Relaxed structures: amorphous As47Te37Se16

A learned potential made each cell by melting and quenching, and DFT then relaxed it at 0 K.

A cell of the glass, with its volume free (As46Se16Te36), relaxed in r2SCAN+rVV10:
98
Lattice="14.4436 0 0 0 14.4436 0 0 0 14.4436" pbc="T T T"
As 2.642 11.222 0.216
Te 0.05 13.787 0.282
Se 10.197 11.43 0.518
As 10.62 9.066 0.769
Se 8.366 14.25 0.804
As 13.612 10.428 1.162
As 7.932 11.957 1.3
As 6.984 5.378 1.418
Se 4.23 12.45 1.566
Te 2.793 4.632 1.708
As 8.377 8.505 1.698
Te 13.633 3.14 1.916
As 1.434 10.078 2.113
As 12.194 0.943 2.246
Se 8.958 6.288 2.462
Te 12.512 6.555 2.488
As 12.128 9.146 2.801
As 1.084 1.725 3.059
Se 6.381 3.736 3.107
Te 9.971 2.049 3.189
Te 5.244 7.511 3.204
Se 0.948 12.077 3.363
As 8.592 12.497 3.686
As 3.204 12.808 3.721
As 4.501 5.021 3.812
As 0.317 6.246 3.836
Te 6.431 13.909 4.162
Te 13.596 0.576 4.538
Te 11.677 12.442 4.537
As 7.67 10.339 4.57
As 1.906 3.153 4.949
As 0.55 8.482 4.86
Se 3.921 1.784 5.035
Se 4.007 10.973 5.085
Te 9.856 9.035 5.372
Te 6.774 7.364 5.471
As 10.893 2.48 5.59
As 13.725 5.342 5.934
Te 2.758 7.352 5.867
Te 9.006 4.245 6.162
As 5.331 12.659 6.209
As 13.166 11.166 6.316
As 6.958 2.597 6.537
Te 13.11 7.824 6.629
As 10.682 11.212 6.62
As 2.851 0.391 6.736
Te 9.624 0.414 6.693
Se 0.939 1.921 6.84
As 7.316 11.286 6.843
Se 5.703 4.525 7.327
Te 1.491 5.475 7.482
Te 5.992 9.22 7.875
Te 13.769 13.058 8.055
As 8.374 1.871 8.48
Te 1.429 9.598 8.461
Te 8.89 7.641 8.604
As 4.119 1.096 8.748
Te 11.029 5.748 8.717
As 4.193 3.682 8.984
Te 3.004 11.773 9.153
As 11.514 13.139 9.39
Te 7.443 14 9.443
Te 11.893 1.309 9.614
Te 3.946 6.727 9.59
As 12.232 9.291 9.713
Te 14.179 3.888 10.025
As 2.089 0.849 10.183
Se 7.932 4.583 10.219
Te 5.321 10.8 10.268
As 7.477 6.885 10.695
As 0.063 9.507 10.713
As 0.08 6.424 10.761
As 12.073 7.032 10.762
Te 5.894 3.334 11.068
As 2.002 3.124 11.19
As 10.015 1.835 11.384
As 9.091 13.954 11.512
Te 10.826 10.375 11.669
Te 0.204 11.936 11.72
As 12.132 12.621 11.756
Te 3.571 14.262 12.105
Te 4.199 6.213 12.261
As 9.195 7.49 12.472
As 13.655 0.756 12.7
As 2.682 8.334 12.684
Se 0.071 5.641 13.069
Se 6.294 12.203 13.097
As 7.136 14.362 13.125
As 0.906 2.496 13.322
Te 10.325 5.273 13.339
Te 11.468 1.915 13.635
Se 13.674 8.912 13.762
Te 8.162 3.747 14.043
Se 7.374 8.002 14.002
As 2.449 0.847 14.275
Se 4.116 9.32 14.337
Te 4.243 3.119 14.424
As 1.024 7.402 14.353

A cell of the glass, with its volume free (As48Se16Te38), relaxed in r2SCAN+rVV10:
102
Lattice="14.6491 0 0 0 14.6491 0 0 0 14.6491" pbc="T T T"
Te 11.379 0.188 0.382
As 7.142 0.63 0.366
As 7.972 7.692 0.532
As 12.493 5.313 0.648
Te 8.774 5.15 0.689
As 4.062 13.694 0.907
As 8.155 13.123 1.023
Se 13.84 2.494 1.446
Te 2.368 4.338 1.509
Te 12.007 11.828 1.555
Te 10.218 8.48 1.711
As 4.965 11.727 2.149
Te 3.071 8.168 2.303
Te 4.938 6.041 2.49
Se 13.772 6.116 2.515
Te 13.618 9.751 2.469
Te 1.383 11.023 2.531
Te 2.339 0.195 2.589
Te 6.576 1.842 2.638
As 12.25 1.114 2.681
As 10.293 2.625 2.871
As 7.048 7.6 2.874
As 0.202 3.991 3.028
As 6.98 12.848 3.197
As 8.504 10.798 3.292
As 8.115 5.445 3.431
Se 10.569 12.079 3.641
Se 10.446 6.027 3.686
Te 8.745 0.911 4.083
As 3.443 13.635 4.588
Se 10.996 3.894 4.764
As 1.709 11.894 5.053
Te 13.688 13.458 5.313
Te 3.571 9.959 5.666
Te 2.581 3.076 5.757
Te 5.774 3.487 5.804
Te 9.188 10.134 5.782
Se 0.894 6.35 6.024
Se 13.548 9.692 5.999
Se 0.021 2.533 6.244
Te 5.996 7.863 6.15
As 13.684 4.771 6.29
As 6.03 11.776 6.274
Te 11.267 14.468 6.369
As 3.052 0.645 6.531
As 5.555 0.961 6.479
As 13.444 11.736 7.276
As 7.13 9.888 7.423
As 0.134 8.162 7.481
Te 8.079 13.186 7.513
Te 9.572 3.519 7.942
Te 12.126 1.991 7.96
As 4.52 12.593 8.089
Te 6.761 4.699 8.199
As 2.981 9.347 8.226
As 1.137 11.898 8.178
Te 4.444 6.968 8.263
Te 12.593 7.187 8.527
As 13.406 4.737 8.74
Te 0.828 14.454 8.731
As 6.148 1.427 8.841
Te 10.704 10.236 8.931
As 1.188 4.774 9.247
Se 4.665 10.611 9.434
As 6.308 13.691 9.452
As 3.912 1.742 9.912
As 9.617 12.368 9.907
Se 8.451 6.366 10.026
Te 0.29 10.902 10.529
As 9.836 3.433 10.59
Se 10.602 1.083 10.715
Te 1.624 6.916 10.701
As 13.907 13.303 10.729
As 7.051 8.045 10.844
As 0.924 2.927 10.925
Se 4.351 3.933 10.883
As 10.676 8.628 11.053
As 7.607 2.626 11.367
Se 7.989 11.461 11.438
As 2.642 13.14 11.819
Te 4.508 0.36 12.109
Te 11.508 12.747 12.071
Te 13.32 3.421 12.19
As 8.768 0.624 12.28
As 8.68 9.292 12.322
As 14.158 7.139 12.352
As 0.643 14.495 12.436
As 2.505 4.092 12.459
Te 12.162 10.167 12.72
Se 10.266 6.424 12.946
Te 5.632 6.969 12.862
Te 4.03 9.324 12.992
Te 6.838 4.077 13.473
As 14.48 5.126 13.766
Se 0.495 8.669 13.933
As 2.531 12.162 14.176
Te 3.035 2.289 14.346
As 9.308 1.774 14.408
As 11.763 7.504 14.414
As 2.618 7.593 14.384
Se 0.358 13.215 14.475
Te 6.358 11.451 14.56

A cell of the glass, with its volume free (As46Se16Te36), relaxed in r2SCAN+rVV10:
98
Lattice="14.4821 0 0 0 14.4821 0 0 0 14.4821" pbc="T T T"
Se 13.889 4.671 0.214
Se 10.292 3.981 0.287
As 2.869 8.01 0.261
Te 9.61 10.35 0.323
As 13.575 7.052 0.392
Te 12.388 10.81 0.589
As 4.691 6.35 0.799
Te 1.599 13.511 1.136
Se 6.455 7.923 1.432
Te 3.812 10.269 1.368
As 8.563 13.801 1.438
Te 7.061 3.954 1.451
As 3.928 2.027 1.795
As 1.275 10.905 1.813
Te 12.555 0.895 1.869
As 8.138 6.28 1.999
Te 0.918 7.429 2.207
As 4.639 14.141 2.174
Te 11.656 7.118 2.29
Te 8.444 11.436 2.6
Te 1.529 2.578 2.722
Te 6.978 0.657 3.046
As 0.32 0.247 3.102
Te 3.731 5.551 3.137
As 5.568 3.703 3.603
As 12.418 4.99 3.616
Te 10.099 3.654 3.893
Te 11.135 14.257 3.938
Se 1.351 10.897 4.184
Te 13.316 9.927 4.421
Te 3.345 13.64 4.419
Te 10.337 9.241 4.798
As 5.286 11.013 4.868
Te 6.65 8.736 5.225
Se 7.051 12.525 5.512
As 10.919 1.847 5.622
Te 6.993 4.836 5.642
As 12.6 6.321 5.672
As 13.309 2.52 5.9
As 12.953 12.084 5.906
As 3.79 7.601 6.038
As 10.235 6.871 6.105
Te 1.15 7.26 6.211
Te 4.789 0.592 6.284
Te 10.471 11.434 6.594
Te 2.566 2.193 6.832
Te 4.553 5.21 6.92
Te 3.824 11.089 7.102
As 7.891 1.562 7.239
As 0.886 4.865 7.297
As 12.883 4.529 7.352
As 1.25 0.079 7.675
As 9.605 3.327 7.778
As 6.693 8.541 7.828
Se 13.565 1.191 7.908
Se 14.231 11.48 7.973
As 6.632 12.591 7.95
Se 10.554 8.067 8.162
As 4.237 8.772 8.199
Te 8.92 13.971 8.485
Se 7.684 10.527 8.757
As 6.307 2.598 8.957
As 7.88 4.519 9.214
As 1.685 5.697 9.502
Se 10.749 2.376 9.64
As 12.46 11.232 9.558
Te 13.542 8.161 9.709
As 10.254 6.298 9.8
Se 1.743 0.106 10.088
Se 12.121 13.638 10.117
As 2.895 3.607 10.157
As 1.705 12.214 10.42
As 8.276 7.535 10.723
Te 5.683 13.207 10.896
As 9.112 3.461 11.138
Se 0.085 5.264 11.25
Te 7.096 1.744 11.306
As 4.688 10.734 11.293
As 11.784 7.373 11.489
As 14.092 11.38 11.465
As 4.525 4.862 11.621
Te 10.016 9.336 11.625
Te 0.803 9.042 11.737
Te 3.733 7.337 11.844
As 1.289 3.328 12.079
As 11.025 13.021 12.164
As 7.639 12.307 12.422
Te 7.569 5.916 12.659
Se 6.455 10.185 12.796
Se 12.801 1.91 12.919
Te 2.748 11.75 12.864
Te 10.397 0.913 13.09
As 12.08 4.218 13.125
As 13.153 12.715 13.43
As 3.097 4.225 13.547
Te 3.832 1.716 13.668
Se 6.859 13.771 14.173
As 9.558 6.254 14.377

A cell of the glass, with its volume free (As48Se16Te38), relaxed in r2SCAN+rVV10:
102
Lattice="14.6091 0 0 0 14.6091 0 0 0 14.6091" pbc="T T T"
As 9.078 14.395 0.023
Te 5.576 12.962 0.325
As 6.983 10.775 0.675
Te 7.142 2.865 0.882
As 1.389 4.037 1.049
As 10.141 5.112 0.984
Te 12.733 10.496 1.019
As 6.181 6.893 1.211
Te 9.17 12.082 1.486
As 9.733 2.722 1.571
Te 0.076 6.239 1.575
Se 1.752 11.872 1.636
Te 9.341 8.417 1.703
Te 13.096 2.437 1.798
Te 0.238 0.241 1.878
Se 4.503 5.29 1.981
As 8.276 6.115 2.34
Te 5.561 10.062 2.823
Te 3.92 0.17 3.058
As 6.599 0.42 3.133
Se 11.389 5.243 3.093
As 0.128 11.719 3.439
Te 11.693 8.601 3.914
As 0.693 9.308 3.875
As 10.106 3.382 3.979
Se 0.043 5.393 4.019
Te 10.546 14.452 4.063
As 12.112 1.954 4.234
As 3.175 2.306 4.489
Se 6.83 2.301 4.645
Se 7.351 13.217 4.634
Te 9.989 10.618 4.801
As 5.404 11.837 4.839
Te 2.395 6.245 4.858
Te 5.636 6.608 5.019
As 7.536 8.521 5.052
Se 2.624 9.948 5.146
As 1.91 12.318 5.164
Te 13.619 9.105 5.927
As 12.667 13.089 5.854
Te 1.345 1.161 5.969
As 4.973 1.749 6.095
As 6.929 4.966 6.631
Te 12.12 5.75 6.646
Te 6.547 10.325 6.685
Te 14.268 3.758 6.795
Se 8.965 7.679 6.852
As 11.34 11.277 6.973
Te 9.684 0.502 7.222
As 1.622 7.049 7.248
Te 0.272 12.232 7.225
As 12.377 0.474 7.289
Te 10.119 4.026 7.418
As 4.958 3.752 7.62
As 3.945 7.68 8.034
As 9.472 12.524 7.992
As 3.251 13.722 7.995
As 1.519 4.814 8.346
As 7.324 6.723 8.353
Te 5.74 13.066 8.539
Te 2.992 10.023 8.771
As 3.147 1.381 9.067
Se 6.47 2.662 9.187
As 12.754 14.072 9.47
Te 9.07 5.238 9.708
As 12.63 7.929 9.79
As 9.118 0.571 9.91
As 12.626 5.478 10.068
As 5.067 11.046 10.125
As 1.966 12.83 10.121
As 10.539 13.179 10.157
Se 0.429 5.628 10.348
Te 3.931 6.168 10.286
Te 10.259 8.938 10.319
As 5.134 1.125 10.511
Se 1.555 0.534 10.683
As 10.566 2.401 10.697
Se 12.781 1.468 10.779
Te 12.519 10.932 11.431
Se 3.784 12.323 11.679
As 3.627 8.273 11.817
As 13.718 8.616 11.915
Te 4.246 2.984 12.188
Te 8.202 11.634 12.18
Te 6.172 8.541 12.491
Te 12.29 5.236 12.681
Te 14.457 12.669 12.728
As 7.767 3.065 12.918
Se 8.491 5.456 12.985
As 7.203 13.841 13.029
Se 10.023 2.165 13.093
Te 9.809 8.429 13.197
Te 0.326 2.976 13.476
As 6.199 6.097 13.459
Se 11.157 13.788 13.637
As 12.299 7.64 13.713
As 10.645 11.389 13.823
As 1.361 0.642 14.107
Te 2.455 7.536 14.07
As 3.345 5.086 14.482
As 0.462 10.773 14.462
Te 3.89 1.536 14.565

A cell of the glass, with its volume free (As46Se16Te36), relaxed in r2SCAN+rVV10:
98
Lattice="14.5418 0 0 0 14.5418 0 0 0 14.5418" pbc="T T T"
Te 3.883 10.671 0.71
As 7.5 14.309 0.678
Se 1.416 5.421 0.763
Te 7.063 7.493 0.782
Te 13.147 8.21 1.064
As 1.825 9.101 1.115
Se 5.077 14.111 1.102
Se 7.636 3.237 1.258
Se 11.934 4.486 1.559
Se 4.164 3.31 1.73
As 1.762 3.273 1.818
As 8.346 5.431 2.03
As 11.056 6.664 1.99
As 8.666 10.557 2.04
As 2.577 6.974 2.255
As 9.971 12.55 2.676
As 4.949 1.246 2.8
As 5.741 8.533 2.867
Te 13.509 11.217 3.053
As 8.061 13.994 3.106
Te 13.458 0.652 3.291
As 1.37 10.141 3.333
Se 6.702 10.727 3.407
As 9.62 1.36 3.475
Te 2.646 0.221 3.636
Se 6.901 5.348 3.938
Te 0.681 7.702 4.06
Te 1.013 4.179 4.196
As 7.542 7.639 4.263
Te 11.576 6.281 4.536
As 14.494 13.173 4.58
Se 8.331 2.571 5.139
As 0.138 1.956 5.312
Te 10.271 12.274 5.275
As 10.83 0.31 5.453
Te 4.044 4.159 5.728
As 11.1 8.585 5.699
Se 5.609 0.411 5.935
Te 3.564 7.475 5.851
As 3.63 13.629 5.856
Te 13.44 9.653 6.269
Se 3.581 10.05 6.259
Te 12.76 3.453 6.377
Te 6.328 7.808 6.602
As 8.877 0.962 6.877
Te 13.298 13.602 6.932
As 7.667 5.514 7.225
As 2.281 0.369 7.545
As 5.943 3.779 7.591
As 10.992 7.228 7.822
As 2.525 3.906 7.943
Te 0.747 5.878 8.061
As 6.184 0.287 8.282
Te 1.003 12.714 8.279
As 3.527 10.555 8.636
As 12.4 2.186 8.666
Te 9.811 2.625 8.725
As 8.912 8.35 8.659
Te 6.721 12.264 8.751
Te 13.026 8.475 8.883
As 4.428 5.055 9.08
As 9.168 13.192 9.108
Se 3.929 0.633 9.244
As 10.674 11.157 9.431
Se 1.554 9.508 9.568
Te 5.263 8.854 9.664
Te 8.018 6.146 9.764
As 2.141 7.176 9.918
As 13.298 3.962 10.302
Se 0.696 2.535 10.446
Se 9.411 9.526 10.68
Te 12.483 14.154 10.673
Te 4.348 3.575 11.232
As 12.612 6.904 11.357
As 8.784 13.557 11.525
As 11.558 11.94 11.629
As 10.388 0.887 11.724
Se 3.673 12.492 11.692
Te 6.788 0.701 11.751
As 13.654 10.609 11.852
As 1.551 13.71 11.906
Te 8.144 3.145 12.031
Te 0.59 6.817 12.027
As 5.123 9.223 12.292
As 12.036 3.308 12.422
As 3.011 10.459 12.749
As 1.309 2.885 12.791
Te 5.732 5.192 13.001
Te 11.903 8.915 13.08
Te 3.743 7.157 13.173
Se 2.559 0.865 13.314
Te 9.774 6.206 13.346
As 12.289 5.456 13.633
Te 0.159 12.231 13.675
Te 13.65 1.895 13.869
As 9.578 3.201 14.308
Te 10.535 0.641 14.397
Te 7.935 11.802 14.397

A cell of the glass, with its volume free (As48Se16Te38), relaxed in r2SCAN+rVV10:
102
Lattice="14.6467 0 0 0 14.6467 0 0 0 14.6467" pbc="T T T"
Te 10.486 0.393 0.002
Te 1.83 8.036 0
As 14.364 4.862 0.595
Se 13.598 10.464 0.663
As 10.94 12.558 0.73
Te 2.95 13.117 1.001
As 1.79 2.097 1.383
As 9.46 6.375 1.383
As 13.07 6.831 1.45
Se 6.031 6.975 1.437
As 12.881 3.044 1.486
As 9.344 3.949 1.807
As 1.896 4.604 1.756
Te 13.839 14.085 1.808
As 5.614 4.642 1.932
As 7.696 0.821 2.22
As 14.478 1.779 2.916
Se 3.724 1.866 2.882
Te 6.454 13.274 3.015
As 3.857 14.11 3.233
Te 10.633 9.515 3.325
Te 11.465 4.145 3.435
As 9.897 0.724 3.45
As 7.54 4.353 3.485
Te 4.459 9.97 3.637
As 8.116 9.172 3.821
As 9.921 12.889 3.836
Te 2.815 7.774 3.87
Se 14.051 9.227 3.937
As 6.753 2.109 4.135
Te 0.767 4.898 4.101
Te 1.341 12.394 4.5
Te 12.434 13.254 4.574
Te 4.766 5.926 4.741
Se 8.406 7.182 5.19
As 12.621 7.685 5.175
As 13.909 11.076 5.477
Te 8.837 1.669 5.719
Te 2.854 4.143 5.747
As 3.199 10.944 5.748
As 8.59 13.113 5.99
As 11.373 9.593 6.136
Te 7.671 10.549 6.102
Se 4.752 12.689 6.483
Te 0.303 1.539 6.65
As 3.103 14.446 6.787
Te 12.941 3.532 6.914
Te 14.493 7.018 7.021
As 9.381 8.342 7.06
As 11.385 0.385 7.298
Te 4.852 1.689 7.377
As 0.949 9.329 7.38
Te 10.609 5.848 7.582
As 13.67 14.081 7.608
Se 4.589 8.747 7.654
Se 10.318 12.859 7.66
Se 6.533 4.768 7.898
Se 12.053 9.437 8.721
Te 6.861 0.433 8.835
As 14.075 10.692 8.883
Se 2.094 13.845 8.912
Te 2.765 5.843 9.098
As 2.649 8.606 9.095
As 8.287 3.838 9.325
As 13.823 3.592 9.41
As 6.117 7.95 9.352
Te 3.344 11.637 9.515
As 11.205 0.638 9.797
As 5.269 5.648 9.805
Se 8.547 10.45 9.777
As 13.724 5.995 9.952
Se 13.408 14.378 10.028
As 11.532 3.079 10.223
Te 10.972 6.76 10.175
Te 6.995 2.196 10.939
As 10.361 11.51 10.961
As 6.908 11.716 11.128
Te 8.482 5.662 11.211
Te 0.03 9.691 11.225
Se 4.97 8.818 11.296
As 3.329 3.259 11.609
Te 1.866 11.714 11.843
Te 4.488 13.877 12.119
As 2.027 6.861 12.194
Te 0.759 3.052 12.31
As 14.537 5.538 12.272
As 8.693 13 12.304
Se 11.875 2.894 12.611
As 6.86 9.715 12.577
Te 10.857 9.615 12.702
As 12.257 0.485 12.773
Te 3.812 5.248 13.259
Te 4.187 1.635 13.542
As 12.436 11.561 13.498
Te 14.624 14.548 13.825
Te 6.929 3.931 14.193
As 7.647 6.466 14.311
As 13.929 8.307 14.264
Te 5.081 10.43 14.401
Se 11.337 6.153 14.534
As 5.347 13.036 14.546
Te 8.567 11.768 14.619
